Relaxed structures: In0.9375Ga0.0625As/In0.875Al0.125As0.375P0.25Sb0.375 on In0.9375Ga0.0625As(001)

Each layer is strained to the substrate's lattice, and an alloy is one quasirandom cell.

Bulk In0.875Al0.125As0.375P0.25Sb0.375, strained in its (001) plane (2 Al, 6 As, 14 In, 4 P and 6 Sb atoms), relaxed in r2SCAN+rVV10:
32
Lattice="8.5687 0 0 0 8.5687 0 0 0 12.468" pbc="T T T"
In 4.336 4.339 0.61
In 8.506 4.127 0.714
In 4.306 8.566 0.89
In 8.536 0.09 0.995
P 2.169 0.041 2.316
Sb 2.171 4.26 2.313
P 6.386 0.037 2.477
Sb 6.383 4.264 2.5
In 2.225 6.578 3.827
Al 6.332 6.616 3.824
In 2.158 2.005 3.925
Al 6.403 1.967 3.918
As 8.465 2.026 5.339
As 4.386 2.055 5.333
As 4.384 6.524 5.343
Sb 8.48 6.499 5.352
In 4.331 4.268 6.746
In 8.536 4.176 6.854
In 4.314 0.035 7.004
In 8.553 0.062 7.114
Sb 2.184 4.249 8.526
As 2.183 0.046 8.561
As 6.395 0.044 8.596
Sb 6.394 4.252 8.597
In 2.279 6.529 10.146
In 6.296 6.541 10.158
In 2.113 2.047 10.263
In 6.459 2.036 10.272
As 4.295 2.078 11.746
P 4.295 6.53 11.74
Sb 8.564 6.483 11.736
P 8.558 2.024 11.754

A superlattice of the two layers (4 Al, 33 As, 1 Ga, 43 In, 6 P and 9 Sb atoms), relaxed in r2SCAN:
96
Lattice="8.5687 0 0 0 8.5687 0 0 0 36.8835" pbc="T T T"
In 4.33 4.284 0.604
In 8.539 4.175 0.672
In 4.323 8.562 0.713
In 8.546 0.094 0.788
As 2.166 4.247 2.15
As 2.168 0.029 2.236
As 6.414 4.261 2.222
As 6.413 0.017 2.299
In 2.141 6.402 3.695
In 2.173 2.16 3.789
In 6.403 2.158 3.801
In 6.434 6.405 3.752
As 8.564 2.149 5.304
As 0.016 6.414 5.255
As 4.274 6.414 5.251
As 4.295 2.15 5.355
In 4.304 4.32 6.838
In 8.551 4.304 6.822
In 4.303 8.529 6.824
In 8.552 8.543 6.809
As 2.139 4.286 8.314
As 2.139 8.564 8.316
As 6.431 4.385 8.399
As 6.431 8.462 8.399
In 2.143 2.146 9.829
In 6.425 2.143 9.829
In 2.139 6.42 9.831
Ga 6.429 6.418 9.832
As 0.002 2.157 11.348
As 4.381 6.412 11.254
As 8.471 6.413 11.256
As 4.282 2.154 11.354
In 4.295 8.539 12.812
In 8.556 8.543 12.805
In 4.3 4.312 12.866
In 8.551 4.312 12.861
As 2.136 8.541 14.326
As 6.429 8.561 14.331
As 2.137 4.314 14.399
As 6.428 4.296 14.417
In 2.128 2.111 15.877
In 6.437 2.104 15.876
In 2.135 6.463 15.942
In 6.428 6.47 15.905
As 4.295 2.085 17.384
As 8.553 2.077 17.434
As 4.303 6.498 17.45
As 8.543 6.485 17.461
In 4.344 4.265 18.823
In 8.5 4.277 18.868
In 4.31 0.039 19.059
In 8.53 0 19.093
P 2.152 0.027 20.454
Sb 2.156 4.272 20.483
P 6.401 0.027 20.626
Sb 6.401 4.268 20.685
In 2.243 6.586 21.997
Al 6.319 6.621 21.994
In 2.12 1.997 22.065
Al 6.428 1.956 22.076
As 8.461 2.018 23.523
As 4.376 2.051 23.458
As 4.387 6.526 23.524
Sb 8.481 6.501 23.507
In 4.332 4.253 24.904
In 8.534 4.18 25.018
In 4.311 0.05 25.162
In 8.554 0.05 25.286
As 2.184 0.049 26.729
Sb 2.184 4.25 26.69
As 6.391 0.049 26.757
Sb 6.392 4.255 26.763
In 2.278 6.532 28.314
In 6.292 6.55 28.326
In 6.459 2.035 28.439
In 2.109 2.05 28.432
P 8.555 2.018 29.926
As 4.294 2.072 29.912
P 4.293 6.538 29.909
Sb 8.561 6.49 29.908
In 4.335 4.34 31.231
In 8.499 4.125 31.344
In 4.303 0.001 31.542
In 8.536 0.092 31.652
Sb 2.171 4.26 32.928
P 2.171 0.046 32.983
P 6.381 0.039 33.142
Sb 6.375 4.265 33.121
In 2.224 6.559 34.467
Al 6.335 6.598 34.467
In 2.177 2.031 34.575
Al 6.39 1.99 34.567
As 4.392 2.087 36.018
As 8.465 2.083 35.957
As 4.385 6.477 35.976
Sb 8.481 6.475 35.996
